Relaxed structures from a DFT study of the aqueous cleavage of the Sn-O bond of Sn(CH3)(OH)2-OSn(OH)2CH3 (a cluster model of a tin-oxo resist) by HF2⁻; 3 further explicit waters

They can include metastable forms and fragments. Learned potentials proposed many of the starting structures.

The reactants' complex (2 C, 2 F, 17 H, 8 O and 2 Sn atoms, charge -1, singlet), relaxed in B3LYP-D4 in a continuum of water:
31
pbc="F F F"
C -2.998 -2.319 1.777
Sn -1.361 -1.04 1.356
O -0.307 -0.509 2.962
O -1.97 0.637 0.423
O -0.044 -1.863 0.091
Sn 1.296 -1.001 -1.072
C 3.123 -2 -1.453
O 1.712 0.741 -0.008
O 0.341 -0.252 -2.651
F 2.086 0.509 2.358
F -0.089 2.467 0.028
O 0.875 2.955 2.514
O 0.305 2.575 -2.636
O -2.345 -0.064 -2.159
H -3.605 -1.852 2.565
H -2.603 -3.286 2.113
H -3.582 -2.435 0.854
H 0.586 -0.145 2.729
H -1.26 1.326 0.328
H 3.631 -2.137 -0.49
H 2.891 -2.965 -1.921
H 3.712 -1.364 -2.126
H 1.922 0.604 1.034
H -0.642 -0.224 -2.502
H 0.975 1.455 -0.037
H 0.464 2.889 1.623
H 1.366 2.107 2.585
H -2.722 0.686 -2.644
H 0.121 2.655 -1.672
H 0.4 1.605 -2.752
H -2.276 0.243 -1.215

The products' complex (2 C, 2 F, 17 H, 8 O and 2 Sn atoms, charge -1, singlet), relaxed in B3LYP-D4 in a continuum of water:
31
pbc="F F F"
C -2.649 -3.281 1.251
Sn -1.76 -1.589 0.336
O -0.167 -2.047 -0.801
O -2.969 -0.554 -0.879
O -1.067 -0.247 1.668
Sn 0.148 2.067 -1.259
C 0.445 3.654 -2.642
O -1.092 2.16 0.34
O 1.098 0.291 -1.356
F -1.404 1.136 -2.301
F 1.605 2.725 0.104
O 1.603 -3.196 1.012
O 1.467 -0.838 2.543
O 3.045 0.638 0.768
H -2.949 -3.982 0.461
H -3.522 -2.945 1.825
H -1.901 -3.739 1.912
H 0.303 -1.206 -1.051
H -2.438 0.074 -1.424
H 1.522 3.738 -2.84
H -0.107 3.428 -3.562
H 0.069 4.578 -2.181
H -2.017 2.111 0.046
H 1.88 0.275 -0.77
H -1.035 0.651 1.248
H 1.618 -2.431 1.631
H 1.008 -2.875 0.295
H 2.644 1.53 0.629
H 0.554 -0.6 2.242
H 2.063 -0.297 1.98
H 4.005 0.77 0.776

An intermediate (2 C, 2 F, 17 H, 8 O and 2 Sn atoms, charge -1, singlet), relaxed in B3LYP-D4 in a continuum of water:
31
pbc="F F F"
C 1.367 -2.015 -2.715
Sn -0.386 -1.298 -1.743
O -2.063 -0.652 -2.661
O -1.265 -3.096 -1.28
O -0.405 -0.613 0.145
Sn 1.047 0.226 1.215
C 2.527 -0.889 2.256
O 0.803 2.233 1.226
O 0.363 0.934 -2.301
F 2.224 0.578 -0.48
F -2.344 1.527 2.929
O -2.704 0.874 0.407
O -0.312 0.256 2.99
O -1.026 2.718 -0.803
H 1.696 -1.282 -3.461
H 1.122 -2.975 -3.19
H 2.141 -2.155 -1.948
H -1.962 0.261 -2.971
H -2.07 -2.981 -0.753
H 3.137 -1.423 1.516
H 3.143 -0.183 2.829
H 2.019 -1.591 2.929
H -0.527 -0.629 3.326
H 1.205 0.954 -1.785
H -0.205 1.612 -1.839
H -2.66 1.159 1.356
H -1.928 0.268 0.319
H 0.388 2.536 2.049
H -1.228 0.821 2.965
H -0.348 2.674 -0.086
H -1.749 2.15 -0.44

An intermediate (2 C, 2 F, 17 H, 8 O and 2 Sn atoms, charge -1, singlet), relaxed in B3LYP-D4 in a continuum of water:
31
pbc="F F F"
C 1.406 -2.113 -2.695
Sn -0.148 -1.427 -1.411
O -1.954 -0.743 -2.057
O -0.913 -3.257 -0.831
O 0.083 -0.765 0.449
Sn 1.341 0.46 1.364
C 3.055 -0.191 2.443
O 0.774 2.402 1.184
O 0.454 0.739 -2.144
F 2.41 0.828 -0.416
F 0.031 0.404 3.016
O -3.047 1.026 -0.272
O -2.537 0.223 2.348
O -0.953 2.675 -0.923
H 1.138 -1.853 -3.728
H 1.5 -3.2 -2.581
H 2.339 -1.609 -2.409
H -2.565 -1.493 -2.135
H -1.618 -3.156 -0.173
H 3.646 0.696 2.711
H 2.725 -0.72 3.346
H 3.639 -0.854 1.791
H -3.026 0.774 2.977
H 1.307 0.881 -1.661
H -0.137 1.457 -1.774
H -2.853 0.714 0.642
H -2.686 0.33 -0.876
H 0.285 2.664 1.981
H -1.588 0.306 2.615
H -0.351 2.638 -0.137
H -1.754 2.166 -0.644

An intermediate (2 C, 2 F, 17 H, 8 O and 2 Sn atoms, charge -1, singlet), relaxed in B3LYP-D4 in a continuum of water:
31
pbc="F F F"
C 1.512 -2.43 -1.716
Sn -0.13 -1.145 -2.145
O -0.363 -1.611 -4.143
O -2.09 -1.483 -1.815
O -0.095 -0.622 0.14
Sn 1.236 0.513 1.182
C 3.064 -0.322 1.863
O 0.462 2.373 1.292
O 0.11 0.844 -2.452
F 2.051 1.169 -0.621
F 0.139 0.09 2.922
O -2.703 0.237 0.44
O -2.455 0.552 3.167
O -1.466 2.4 -0.757
H 1.141 -3.279 -1.125
H 2.245 -1.859 -1.131
H 1.949 -2.78 -2.66
H -1.146 -1.184 -4.523
H -2.413 -1.033 -1.011
H 3.82 0.475 1.872
H 2.916 -0.736 2.868
H 3.345 -1.108 1.149
H -2.572 1.465 3.469
H 0.873 1.117 -1.895
H -0.991 1.856 -1.433
H -2.724 0.395 1.414
H -1.02 -0.371 0.388
H -0.021 2.481 2.127
H -1.476 0.413 3.134
H -0.8 2.495 -0.037
H -2.396 1.087 0.037

An intermediate (2 C, 2 F, 17 H, 8 O and 2 Sn atoms, charge -1, singlet), relaxed in B3LYP-D4 in a continuum of water:
31
pbc="F F F"
C -0.619 -3.017 0.322
Sn 0.313 -1.259 1.078
O -0.488 -0.952 2.94
O 2.111 -1.021 1.932
O -0.305 0.569 0.371
Sn 0.836 2.463 0.125
C 0.728 2.85 2.212
O -0.481 2.926 -1.316
O 2.33 1.31 -0.627
F -1.772 0.549 -1.735
F 1.892 4.143 -0.432
O -3.612 -1.034 -0.695
O -0.185 -1.134 -2.929
O 1.605 -1.204 -0.902
H 0.11 -3.837 0.374
H -1.497 -3.236 0.943
H -0.908 -2.825 -0.72
H -1.447 -1.093 2.928
H 2.82 -1.072 1.274
H -0.323 3.033 2.472
H 1.094 1.951 2.726
H 1.349 3.722 2.452
H -0.836 -0.498 -2.521
H 2.983 1.837 -1.114
H -0.906 0.47 -0.427
H -2.926 -0.442 -1.095
H -3.137 -1.851 -0.487
H 1.982 -0.277 -0.919
H -0.665 -1.973 -3.004
H -1.031 2.143 -1.547
H 0.982 -1.24 -1.679
